Relaxed structures from a DFT study of the Pd3Si-terminated Fe2P-type Pd2Si(0001) / 7 atomic planes of N-terminated rock-salt TiN(111) / Pd3Si-terminated Fe2P-type Pd2Si(0001) junction

They can include metastable forms and reference structures, such as a clean host or a free molecule. Learned potentials proposed many of the starting structures, and made any amorphous part.

The stack (N52Pd126Si60Ti39), relaxed in r2SCAN under constraints:
277
Lattice="11.0694 0 0 -5.5347 9.5864 0 0 0 46" pbc="T T F"
Si 7.38 0 6.5
Pd 1.845 0.673 6.5
Pd 5.195 1.261 6.5
Pd 9.564 1.261 6.5
Si 1.845 3.195 6.5
Pd 7.38 3.868 6.5
Pd -0.34 4.457 6.5
Pd 4.03 4.457 6.5
Si -3.69 6.391 6.5
Pd 1.845 7.064 6.5
Pd -1.505 7.652 6.5
Pd 5.195 7.652 6.5
Si 0 0 8.287
Si 3.69 0 8.287
Pd 7.38 1.683 8.287
Pd 0.387 2.354 8.287
Pd 3.302 2.354 8.287
Si -1.845 3.195 8.287
Si 5.535 3.195 8.287
Pd 1.845 4.878 8.287
Pd -2.232 5.549 8.287
Pd 5.922 5.549 8.287
Si 0 6.391 8.287
Si 3.69 6.391 8.287
Pd -3.69 8.074 8.287
Pd 0.387 8.745 8.287
Pd 3.302 8.745 8.287
Si 7.38 0 10.074
Pd 1.845 0.673 10.074
Pd 5.195 1.261 10.074
Pd 9.564 1.261 10.074
Si 1.845 3.195 10.074
Pd 7.38 3.868 10.074
Pd -0.34 4.457 10.074
Pd 4.03 4.457 10.074
Si -3.69 6.391 10.074
Pd 1.845 7.064 10.074
Pd -1.505 7.652 10.074
Pd 5.195 7.652 10.074
Pd 7.406 1.665 11.837
Pd 3.274 2.341 11.841
Si 5.535 3.195 11.806
Pd 5.924 5.578 11.839
Si 0.001 0 11.876
Si 3.684 0.001 11.91
Pd 0.385 2.346 11.851
Si -1.841 3.192 11.902
Pd 1.852 4.888 11.887
Pd -2.229 5.541 11.886
Si 0 6.388 11.909
Si 3.695 6.399 11.903
Pd -3.695 8.079 11.852
Pd 0.376 8.741 11.888
Pd 3.311 8.749 11.852
Si 7.42 0.007 13.636
Pd 5.207 1.361 13.572
Si 1.827 3.157 13.636
Pd 7.29 3.823 13.578
Pd 4.11 4.401 13.58
Si 7.351 6.421 13.637
Pd 1.807 0.645 13.672
Pd 9.596 1.251 13.671
Pd -0.313 4.408 13.657
Pd 1.889 7.114 13.664
Pd -1.567 7.653 13.661
Pd 5.189 7.689 13.672
Si -0.002 6.388 15.307
Pd 0.292 8.839 15.349
Pd 7.357 1.625 15.395
Pd 3.264 2.393 15.385
Si 5.535 3.191 15.356
Pd 1.972 4.909 15.352
Pd -2.271 5.417 15.352
Pd 5.98 5.556 15.393
Pd 0.397 2.322 15.533
Pd -3.724 8.075 15.54
Pd 3.324 8.774 15.539
Si 3.603 0.033 15.637
Si 9.233 3.1 15.635
Si 3.763 6.448 15.629
Si -5.533 9.584 15.634
Pd -0.193 4.602 17.035
Pd 1.634 7.119 17.034
Pd -1.449 7.44 17.036
Pd 5.092 1.443 17.123
Pd 7.27 3.688 17.125
Pd 4.23 4.445 17.111
Pd 1.959 0.906 17.339
Pd 9.307 1.25 17.344
Si 1.951 3.461 17.318
Si -3.518 6.159 17.32
Pd 5.33 7.436 17.341
Si 1.553 9.545 17.32
N 6.456 0.22 18.941
N 2.485 3.867 18.946
N 7.626 5.489 18.942
N 5.51 3.196 19.028
N 3.415 0.972 19.069
N 0.434 1.693 19.127
N 8.491 2.481 19.064
N -0.463 4.659 19.11
N 4.653 6.12 19.068
N 1.705 6.862 19.11
N -1.291 7.64 19.116
N -4.301 8.344 19.132
N 3.818 9.114 19.128
Ti -0.876 2.943 19.886
Ti 4.27 4.412 19.947
Ti 3.396 7.368 19.905
Ti -2.572 8.857 19.914
Ti 8.124 0.771 20.026
Ti 5.087 1.515 19.993
Ti 2.1 2.141 20.002
Ti 7.191 3.653 20
Ti 1.222 5.178 20.013
Ti -1.681 5.918 19.979
Ti 6.322 6.666 20.015
Ti 0.418 8.066 19.955
Ti 5.508 9.572 19.969
N 1.708 0.469 21.337
N 9.785 1.23 21.33
N 6.793 1.956 21.275
N 3.811 2.707 21.296
N 0.852 3.434 21.325
N -2.153 4.189 21.314
N 5.955 4.915 21.294
N 2.962 5.627 21.307
N -0.018 6.388 21.294
N -3.014 7.101 21.339
N 5.078 7.868 21.333
N 2.099 8.6 21.336
N -0.859 9.347 21.317
Ti 6.351 0.3 22.478
Ti 3.375 0.955 22.509
Ti 0.375 1.755 22.496
Ti 8.474 2.439 22.489
Ti 5.561 3.191 22.503
Ti 2.576 3.919 22.471
Ti -0.434 4.654 22.485
Ti 7.643 5.414 22.491
Ti 4.647 6.105 22.494
Ti 1.666 6.887 22.484
Ti -1.269 7.599 22.496
Ti -4.252 8.357 22.511
Ti 3.827 9.043 22.509
N 2.124 2.2 23.648
N 1.258 5.152 23.632
N 8.06 0.715 23.669
N 5.083 1.481 23.677
N -0.854 2.912 23.682
N 7.24 3.69 23.681
N 4.253 4.446 23.684
N -1.727 5.891 23.653
N 6.399 6.62 23.692
N 3.387 7.376 23.657
N 0.376 8.109 23.676
N -2.575 8.874 23.699
N 5.494 9.556 23.695
Ti 3.867 2.792 24.935
Ti -2.092 4.086 24.922
Ti 2.002 8.577 24.942
Ti 1.642 0.472 25.047
Ti 9.77 1.215 25.047
Ti 5.952 4.907 25.034
Ti 2.974 5.657 25.043
Ti -2.99 7.164 25.038
Ti 5.122 7.826 25.05
Ti -0.877 9.336 25.026
Ti 6.794 1.954 25.111
Ti 0.847 3.427 25.057
Ti -0.04 6.377 25.075
N 6.332 0.237 25.914
N 0.394 1.685 25.91
N 8.515 2.416 25.912
N 5.537 3.218 25.917
N 2.531 3.951 25.858
N -0.422 4.652 25.86
N 4.698 6.141 25.913
N 1.666 6.859 25.857
N -1.31 7.639 25.915
N -4.275 8.348 25.92
N 3.369 1.122 26.014
N 7.78 5.344 26.016
N 3.695 9.004 26.009
Si 3.147 1.66 27.668
Si -2.731 5.265 27.673
Si 3.338 8.564 27.671
Pd 5.399 0.559 27.899
Pd 0.886 0.777 27.871
Pd 8.705 1.472 27.909
Pd -0.477 3.945 27.862
Pd 6.253 3.872 27.901
Pd 3.161 4.269 27.859
Pd 5.233 7.051 27.865
Pd 1.053 7.267 27.852
Pd -2.389 7.672 27.86
Si 1.242 5.165 29.201
Si -4.286 8.357 29.487
Pd 3.09 0.244 29.613
Si -0.644 2.043 29.575
Si 6.783 1.967 29.572
Pd 4.514 2.66 29.614
Pd 1.597 2.841 29.605
Pd 8.518 3.587 29.616
Si 4.893 5.085 29.565
Pd -0.948 6.027 29.593
Pd 7.131 6.025 29.614
Pd 3.082 6.628 29.592
Si -0.512 8.365 29.565
Pd 1.779 9.24 29.612
Pd 4.59 9.216 29.619
Pd 5.278 0.622 31.4
Pd 0.899 0.734 31.411
Pd 8.692 1.339 31.396
Si 3.067 1.953 31.399
Pd -0.322 3.841 31.399
Pd 6.367 3.935 31.397
Pd 3.181 4.472 31.395
Si -2.446 5.194 31.399
Pd 5.249 7.067 31.413
Pd 0.879 7.179 31.393
Pd -2.425 7.679 31.41
Si 3.115 8.34 31.397
Si 1.24 5.161 33.067
Si -4.293 8.354 33.123
Pd 3.084 0.278 33.18
Si -0.608 1.982 33.183
Si 6.777 1.965 33.16
Pd 1.633 2.825 33.17
Pd 4.547 2.775 33.179
Pd 8.592 3.495 33.178
Si 4.921 5.149 33.184
Pd -0.976 5.997 33.172
Pd 7.161 6.007 33.18
Pd 3.069 6.667 33.172
Si -0.587 8.357 33.183
Pd 1.66 9.215 33.177
Pd 4.552 9.199 33.178
Pd 0.902 0.705 34.961
Pd 5.271 0.705 34.961
Pd 8.621 1.293 34.961
Si 3.086 1.966 34.961
Pd -0.264 3.901 34.961
Pd 6.436 3.901 34.961
Pd 3.086 4.489 34.961
Si -2.448 5.162 34.961
Pd 0.902 7.096 34.961
Pd 5.271 7.096 34.961
Pd -2.448 7.684 34.961
Si 3.086 8.357 34.961
Pd 3.086 0.283 36.748
Si -0.604 1.966 36.748
Si 6.776 1.966 36.748
Pd 1.629 2.808 36.748
Pd 4.544 2.808 36.748
Pd 8.621 3.479 36.748
Si 1.241 5.162 36.748
Si 4.931 5.162 36.748
Pd -0.991 6.003 36.748
Pd 7.164 6.003 36.748
Pd 3.086 6.674 36.748
Si -4.293 8.357 36.748
Si -0.604 8.357 36.748
Pd 1.629 9.199 36.748
Pd 4.544 9.199 36.748
Pd 0.902 0.705 38.535
Pd 5.271 0.705 38.535
Pd 8.621 1.293 38.535
Si 3.086 1.966 38.535
Pd -0.264 3.901 38.535
Pd 6.436 3.901 38.535
Pd 3.086 4.489 38.535
Si -2.448 5.162 38.535
Pd 0.902 7.096 38.535
Pd 5.271 7.096 38.535
Pd -2.448 7.684 38.535
Si 3.086 8.357 38.535

The stack (N52Pd126Si60Ti39), relaxed in r2SCAN under constraints:
277
Lattice="11.0694 0 0 -5.5347 9.5864 0 0 0 46" pbc="T T F"
Si 7.38 0 6.5
Pd 1.845 0.673 6.5
Pd 5.195 1.261 6.5
Pd 9.564 1.261 6.5
Si 1.845 3.195 6.5
Pd 7.38 3.868 6.5
Pd -0.34 4.457 6.5
Pd 4.03 4.457 6.5
Si -3.69 6.391 6.5
Pd 1.845 7.064 6.5
Pd -1.505 7.652 6.5
Pd 5.195 7.652 6.5
Si 0 0 8.287
Si 3.69 0 8.287
Pd 7.38 1.683 8.287
Pd 0.387 2.354 8.287
Pd 3.302 2.354 8.287
Si -1.845 3.195 8.287
Si 5.535 3.195 8.287
Pd 1.845 4.878 8.287
Pd -2.232 5.549 8.287
Pd 5.922 5.549 8.287
Si 0 6.391 8.287
Si 3.69 6.391 8.287
Pd -3.69 8.074 8.287
Pd 0.387 8.745 8.287
Pd 3.302 8.745 8.287
Si 7.38 0 10.074
Pd 1.845 0.673 10.074
Pd 5.195 1.261 10.074
Pd 9.564 1.261 10.074
Si 1.845 3.195 10.074
Pd 7.38 3.868 10.074
Pd -0.34 4.457 10.074
Pd 4.03 4.457 10.074
Si -3.69 6.391 10.074
Pd 1.845 7.064 10.074
Pd -1.505 7.652 10.074
Pd 5.195 7.652 10.074
Pd 1.892 4.851 11.844
Si 0.027 6.378 11.832
Pd 0.407 8.745 11.848
Si -0.004 0.021 11.886
Pd 7.351 1.693 11.859
Pd 3.287 2.343 11.867
Pd 0.365 2.376 11.891
Si 5.514 3.193 11.871
Si 9.21 3.202 11.879
Pd -2.226 5.544 11.853
Pd 5.924 5.538 11.866
Si 3.701 6.401 11.874
Pd -3.692 8.087 11.866
Pd 3.301 8.764 11.902
Si -1.838 9.582 11.877
Si 7.333 0.045 13.637
Pd -0.249 4.595 13.642
Si -3.669 6.374 13.619
Pd 1.823 6.965 13.624
Pd 5.205 7.645 13.625
Pd -1.465 7.662 13.581
Pd 1.788 0.722 13.663
Pd 5.127 1.219 13.665
Pd 9.465 1.378 13.708
Si 1.864 3.207 13.684
Pd 7.418 3.855 13.671
Pd 4.083 4.381 13.689
Si 11.02 0.032 15.318
Pd -3.627 8.106 15.341
Pd 3.231 8.674 15.324
Pd 0.323 2.457 15.448
Pd -2.214 5.614 15.394
Pd 5.966 5.606 15.438
Pd 0.444 8.678 15.39
Pd 7.261 1.709 15.512
Si 0.071 6.319 15.456
Si 3.711 6.346 15.484
Si -1.784 9.58 15.526
Pd 3.295 2.332 15.562
Si 9.141 3.23 15.603
Si 5.501 3.253 15.585
Pd 1.932 4.741 15.56
Pd 9.488 1.083 17.035
Pd 5.229 7.825 17.029
Pd 1.623 0.641 17.069
Pd -0.425 4.592 17.15
Pd -1.373 7.655 17.132
Pd 7.438 4.093 17.207
Pd 4.169 4.532 17.249
Pd 1.878 6.895 17.151
Pd 5.222 1.039 17.281
Si -3.655 6.691 17.291
Si 1.84 9.388 17.291
Si 1.894 2.954 17.691
N 0.569 3.462 18.844
N 3.197 2.838 18.926
N 1.717 8.76 18.926
N 2.496 5.774 19.037
N -0.471 6.466 19.013
N -3.464 7.099 18.977
N -1.323 9.391 19.034
N 1.246 0.545 19.106
N 9.334 1.331 19.102
N 6.283 2.035 19.069
N 8.502 4.221 19.074
N 5.465 4.959 19.051
N 4.641 7.946 19.075
Ti 5.873 0.345 19.938
Ti -0.039 1.763 19.931
Ti 8.02 2.523 19.893
Ti 5.014 3.26 19.914
Ti -0.881 4.767 19.925
Ti 4.19 6.217 19.86
Ti -1.7 7.672 19.949
Ti -4.756 8.416 19.939
Ti 2.942 0.985 19.968
Ti 7.178 5.38 19.975
Ti 1.225 6.937 19.967
Ti 3.426 9.187 20.005
Ti 2.08 4.095 20.15
N 10.617 0.079 21.287
N 7.607 0.799 21.305
N 4.602 1.56 21.271
N 1.662 2.299 21.314
N -1.299 3.027 21.288
N 6.756 3.74 21.266
N 3.789 4.509 21.286
N 0.779 5.26 21.265
N -2.171 5.966 21.275
N 5.923 6.712 21.3
N 2.931 7.475 21.288
N -0.036 8.196 21.276
N -3.022 8.898 21.28
Ti 0.376 3.539 22.45
Ti 5.46 4.995 22.438
Ti 1.233 0.599 22.47
Ti 9.346 1.306 22.485
Ti 6.333 2.053 22.461
Ti 3.35 2.777 22.488
Ti 8.45 4.223 22.457
Ti 2.5 5.758 22.472
Ti -0.453 6.404 22.477
Ti -3.412 7.236 22.452
Ti 4.623 7.926 22.462
Ti 1.621 8.687 22.453
Ti -1.322 9.424 22.487
N 8.054 2.522 23.641
N 5.051 3.28 23.639
N 7.205 5.474 23.617
N 4.221 6.245 23.65
N -4.707 8.432 23.641
N 3.361 9.189 23.629
N 5.9 0.314 23.668
N 2.943 1.081 23.665
N -0.062 1.788 23.668
N 2.087 4.015 23.662
N -0.897 4.745 23.657
N 1.21 6.96 23.659
N -1.759 7.681 23.657
Ti 7.554 0.782 24.938
Ti 10.639 0.052 25.012
Ti 4.653 1.515 25.008
Ti 1.64 2.291 24.958
Ti -1.303 3.045 24.988
Ti 3.824 4.583 24.962
Ti 0.872 5.207 25.027
Ti -2.225 5.95 24.963
Ti 5.914 6.73 24.98
Ti 2.939 7.461 25.048
Ti -0.05 8.22 24.985
Ti 6.76 3.753 25.052
Ti -3.03 8.888 25.091
N 8.481 4.255 25.849
N 4.667 7.962 25.85
N 1.648 8.662 25.848
N 1.237 0.584 25.911
N 6.347 2.037 25.854
N 0.388 3.507 25.853
N 5.509 5.011 25.857
N 2.512 5.747 25.879
N -3.447 7.156 25.887
N -1.328 9.409 25.881
N 9.296 1.242 26.008
N 3.377 2.863 25.995
N -0.505 6.444 26.001
Pd 6.644 5.974 27.582
Si 9.224 0.707 27.674
Si 3.695 3.256 27.68
Pd 8.242 3.336 27.739
Si -0.568 6.093 27.673
Pd 5.715 8.828 27.739
Pd 1.811 1.647 27.783
Pd 3.611 5.869 27.772
Pd 5.802 2.05 27.89
Pd -0.021 3.788 27.892
Pd 1.685 8.84 27.939
Pd -1.582 9.329 27.979
Pd 2.248 4.247 29.526
Pd 5.228 4.379 29.479
Si 2.023 6.675 29.453
Si 5.606 6.769 29.539
Pd -0.219 7.464 29.511
Pd -3.195 7.573 29.523
Si 5.676 0.309 29.613
Pd -0.326 1.283 29.587
Pd 7.914 1.278 29.645
Pd -1.752 5.102 29.6
Pd 3.795 8.256 29.593
Si 1.909 0.273 29.687
Pd 3.767 1.853 29.729
Si 7.423 3.614 29.884
Si 0.062 3.573 30.222
Pd 3.73 6.038 31.339
Si 9.318 0.327 31.388
Pd 5.967 2.319 31.425
Si 3.787 3.578 31.382
Pd 0.552 5.609 31.434
Pd 7.054 5.586 31.355
Si -1.753 6.77 31.354
Pd 1.561 8.691 31.373
Pd 5.953 8.654 31.383
Pd -1.632 9.21 31.358
Pd 1.638 2.153 31.461
Pd 9.217 2.879 31.493
Si 5.62 0.327 33.213
Pd -0.31 1.182 33.201
Pd 7.845 1.164 33.206
Pd 3.797 1.852 33.191
Pd 2.32 4.358 33.194
Pd 5.227 4.407 33.192
Pd -1.766 5.074 33.168
Si 5.625 6.754 33.21
Pd -3.2 7.587 33.181
Pd -0.3 7.569 33.216
Pd 3.77 8.242 33.172
Si 1.937 0.333 33.258
Si 0.079 3.546 33.27
Si 7.445 3.544 33.295
Si 1.947 6.731 33.266
Si 9.311 0.343 34.99
Pd 1.591 2.278 34.99
Pd 5.961 2.278 34.99
Pd 9.311 2.866 34.99
Si 3.776 3.539 34.99
Pd 0.426 5.473 34.99
Pd 7.126 5.473 34.99
Pd 3.776 6.062 34.99
Si -1.759 6.734 34.99
Pd 1.591 8.669 34.99
Pd 5.961 8.669 34.99
Pd -1.759 9.257 34.99
Si 1.931 0.343 36.777
Si 5.621 0.343 36.777
Pd -0.301 1.185 36.777
Pd 7.853 1.185 36.777
Pd 3.776 1.856 36.777
Si 0.086 3.539 36.777
Si 7.466 3.539 36.777
Pd 2.319 4.38 36.777
Pd 5.233 4.38 36.777
Pd -1.759 5.052 36.777
Si 1.931 6.734 36.777
Si 5.621 6.734 36.777
Pd -3.216 7.576 36.777
Pd -0.301 7.576 36.777
Pd 3.776 8.247 36.777
Si 9.311 0.343 38.564
Pd 1.591 2.278 38.564
Pd 5.961 2.278 38.564
Pd 9.311 2.866 38.564
Si 3.776 3.539 38.564
Pd 0.426 5.473 38.564
Pd 7.126 5.473 38.564
Pd 3.776 6.062 38.564
Si -1.759 6.734 38.564
Pd 1.591 8.669 38.564
Pd 5.961 8.669 38.564
Pd -1.759 9.257 38.564

The stack (N52Pd126Si60Ti39), relaxed in r2SCAN under constraints:
277
Lattice="11.0694 0 0 -5.5347 9.5864 0 0 0 46" pbc="T T F"
Si 7.38 0 6.5
Pd 1.845 0.673 6.5
Pd 5.195 1.261 6.5
Pd 9.564 1.261 6.5
Si 1.845 3.195 6.5
Pd 7.38 3.868 6.5
Pd -0.34 4.457 6.5
Pd 4.03 4.457 6.5
Si -3.69 6.391 6.5
Pd 1.845 7.064 6.5
Pd -1.505 7.652 6.5
Pd 5.195 7.652 6.5
Si 0 0 8.287
Si 3.69 0 8.287
Pd 7.38 1.683 8.287
Pd 0.387 2.354 8.287
Pd 3.302 2.354 8.287
Si -1.845 3.195 8.287
Si 5.535 3.195 8.287
Pd 1.845 4.878 8.287
Pd -2.232 5.549 8.287
Pd 5.922 5.549 8.287
Si 0 6.391 8.287
Si 3.69 6.391 8.287
Pd -3.69 8.074 8.287
Pd 0.387 8.745 8.287
Pd 3.302 8.745 8.287
Si 7.38 0 10.074
Pd 1.845 0.673 10.074
Pd 5.195 1.261 10.074
Pd 9.564 1.261 10.074
Si 1.845 3.195 10.074
Pd 7.38 3.868 10.074
Pd -0.34 4.457 10.074
Pd 4.03 4.457 10.074
Si -3.69 6.391 10.074
Pd 1.845 7.064 10.074
Pd -1.505 7.652 10.074
Pd 5.195 7.652 10.074
Si 3.7 0.003 11.877
Pd 7.375 1.686 11.856
Pd 0.388 2.347 11.851
Pd 3.281 2.35 11.87
Si 5.518 3.203 11.872
Si 9.224 3.193 11.885
Pd 1.846 4.89 11.864
Pd -2.232 5.545 11.855
Pd 5.903 5.56 11.873
Si 0.008 6.4 11.87
Si 3.686 6.398 11.923
Pd -3.659 8.057 11.86
Pd 3.307 8.739 11.863
Pd 0.4 8.76 11.872
Si -5.522 9.571 11.859
Si 7.419 0.011 13.646
Pd 1.798 0.622 13.636
Pd 5.186 1.32 13.639
Pd 9.56 1.268 13.621
Si 1.809 3.215 13.64
Pd 7.358 3.876 13.624
Pd -0.343 4.442 13.621
Si 7.384 6.365 13.64
Pd -1.426 7.607 13.643
Pd 3.999 4.442 13.661
Pd 1.857 7.077 13.684
Pd 5.248 7.726 13.655
Si 3.702 0.005 15.446
Pd 7.374 1.73 15.418
Pd 0.366 2.307 15.419
Pd 3.166 2.323 15.415
Pd -2.188 5.526 15.431
Pd 5.881 5.537 15.418
Pd -3.571 7.965 15.43
Pd 0.436 8.876 15.423
Si -1.836 3.188 15.519
Si 5.444 3.199 15.454
Pd 1.793 4.902 15.485
Si 0.032 6.467 15.498
Pd 3.354 8.768 15.48
Si -5.469 9.505 15.5
Si 3.662 6.4 15.718
Pd 1.813 0.49 17.139
Pd 5.083 1.407 17.124
Pd -1.319 7.703 17.148
Pd 9.577 1.277 17.198
Pd 7.29 3.892 17.161
Pd 3.888 4.318 17.159
Pd -0.351 4.406 17.214
Pd 1.801 7.279 17.183
Pd 5.404 7.579 17.168
Si 7.335 0.317 17.367
Si 1.63 2.993 17.362
Si -3.399 6.277 17.367
N 7.167 0.834 19.031
N 1.31 2.535 19.026
N -2.781 6.201 19.01
N 10.151 0.267 19.121
N 4.206 1.715 19.13
N -1.781 3.186 19.105
N 6.314 3.897 19.127
N 0.309 5.399 19.121
N -0.53 8.319 19.125
N -3.509 9.122 19.125
N 3.341 4.677 19.178
N 5.427 6.886 19.175
N 2.472 7.588 19.175
Ti -1.794 9.572 19.944
Ti 0.767 0.74 19.999
Ti 8.907 1.48 20.012
Ti 5.879 2.193 19.988
Ti -0.122 3.707 20.036
Ti 7.993 4.365 19.989
Ti 5.039 5.16 19.993
Ti 2.025 5.882 19.985
Ti -0.948 6.615 19.964
Ti 4.163 8.126 19.967
Ti 2.995 2.964 20.069
Ti -3.979 7.444 20.107
Ti 1.151 8.749 20.102
N -0.49 1.982 21.337
N 7.591 2.67 21.346
N -1.388 4.921 21.335
N 5.463 0.476 21.358
N 2.477 1.233 21.376
N 4.621 3.426 21.369
N 1.625 4.17 21.386
N 6.724 5.645 21.374
N 3.754 6.386 21.402
N 0.748 7.091 21.355
N -2.235 7.866 21.358
N 5.869 8.629 21.364
N 2.891 9.332 21.382
Ti 10.153 0.257 22.533
Ti 7.136 0.979 22.532
Ti 4.194 1.677 22.538
Ti -1.768 3.182 22.535
Ti 6.314 3.952 22.55
Ti 0.349 5.449 22.547
Ti -2.639 6.122 22.512
Ti 2.513 7.618 22.546
Ti -0.56 8.342 22.537
Ti 1.178 2.473 22.562
Ti 3.303 4.644 22.558
Ti 5.449 6.861 22.552
Ti -3.487 9.101 22.555
N 0.777 0.717 23.736
N 8.869 1.482 23.723
N 5.879 2.204 23.708
N 2.887 2.95 23.742
N -0.083 3.691 23.731
N 7.991 4.413 23.735
N 5.04 5.14 23.725
N 2.038 5.9 23.719
N -0.932 6.631 23.728
N -3.914 7.372 23.715
N 4.169 8.096 23.721
N 1.204 8.854 23.706
N -1.808 9.572 23.728
Ti 2.463 1.252 25.048
Ti 7.632 2.663 25.047
Ti 4.543 3.389 25.034
Ti -1.391 4.912 24.994
Ti 5.824 8.583 25.042
Ti 5.466 0.491 25.136
Ti 1.632 4.139 25.113
Ti 6.743 5.645 25.12
Ti 3.741 6.376 25.116
Ti 0.797 7.2 25.058
Ti -2.155 7.823 25.051
Ti 2.906 9.354 25.069
Ti -0.517 1.937 25.164
N 7.181 0.991 25.93
N 4.163 1.692 25.921
N 3.329 4.655 25.933
N -2.635 6.127 25.925
N 5.469 6.874 25.928
N 2.482 7.633 25.942
N -0.506 8.364 25.943
N 10.141 0.199 25.967
N 1.191 2.446 25.959
N -1.781 3.204 25.984
N 6.279 3.861 26.088
N 0.357 5.482 26.064
N -3.521 9.062 26.075
Pd 3.627 8.58 27.663
Si -3.575 8.707 27.743
Pd 8.227 1.857 27.819
Si 6.206 3.316 27.753
Pd -1.226 4.27 27.845
Si 0.662 5.873 27.754
Pd 5.211 5.954 27.81
Pd 0.58 8.489 27.847
Pd 4.194 1.871 28.009
Pd 2.771 4.667 27.966
Pd -3.053 6.401 27.964
Pd 0.908 2.362 28.057
Si -1.01 9.296 29.523
Pd 2.282 0.499 29.581
Pd 10.371 0.606 29.605
Pd -0.787 6.867 29.596
Pd 2.194 6.997 29.554
Si 2.572 9.387 29.609
Pd 6.3 1.29 29.666
Si 2.642 2.928 29.684
Pd 4.883 3.896 29.716
Pd 7.712 3.905 29.661
Pd 6.283 7.725 29.665
Si -1.124 2.895 29.751
Pd 0.732 4.474 29.801
Si 4.39 6.233 29.954
Si -2.973 6.196 30.295
Pd 4.065 1.72 31.443
Pd 0.874 2.245 31.429
Pd 4.024 8.199 31.429
Pd 0.694 8.658 31.411
Si -4.784 9.389 31.424
Pd 8.456 1.693 31.459
Si 6.285 2.948 31.461
Pd -1.396 4.774 31.532
Pd 2.934 4.938 31.496
Si 0.752 6.197 31.454
Pd -2.482 8.231 31.505
Pd 6.182 5.5 31.564
Pd 6.272 1.276 33.244
Pd 6.272 7.694 33.24
Pd 2.202 0.603 33.288
Pd 10.371 0.62 33.251
Si 2.587 2.947 33.284
Si -1.096 2.953 33.328
Pd 4.811 3.784 33.277
Pd 7.725 3.804 33.274
Pd 0.763 4.472 33.262
Si -2.955 6.167 33.343
Pd -0.714 6.978 33.266
Pd 2.192 7.027 33.263
Si -1.086 9.352 33.338
Si 2.592 9.374 33.279
Si 4.411 6.165 33.366
Pd 4.093 1.702 35.062
Pd 8.463 1.702 35.062
Pd 0.743 2.291 35.062
Si 6.278 2.964 35.062
Pd -1.442 4.898 35.062
Pd 2.928 4.898 35.062
Pd 6.278 5.486 35.062
Si 0.743 6.159 35.062
Pd -2.607 8.093 35.062
Pd 4.093 8.093 35.062
Pd 0.743 8.682 35.062
Si -4.792 9.354 35.062
Pd 2.201 0.61 36.848
Pd 10.355 0.61 36.848
Pd 6.278 1.281 36.848
Si -1.102 2.964 36.848
Si 2.588 2.964 36.848
Pd 4.82 3.805 36.848
Pd 7.735 3.805 36.848
Pd 0.743 4.476 36.848
Si -2.947 6.159 36.848
Si 4.433 6.159 36.848
Pd -0.714 7 36.848
Pd 2.201 7 36.848
Pd 6.278 7.672 36.848
Si -1.102 9.354 36.848
Si 2.588 9.354 36.848
Pd 4.093 1.702 38.635
Pd 8.463 1.702 38.635
Pd 0.743 2.291 38.635
Si 6.278 2.964 38.635
Pd -1.442 4.898 38.635
Pd 2.928 4.898 38.635
Pd 6.278 5.486 38.635
Si 0.743 6.159 38.635
Pd -2.607 8.093 38.635
Pd 4.093 8.093 38.635
Pd 0.743 8.682 38.635
Si -4.792 9.354 38.635
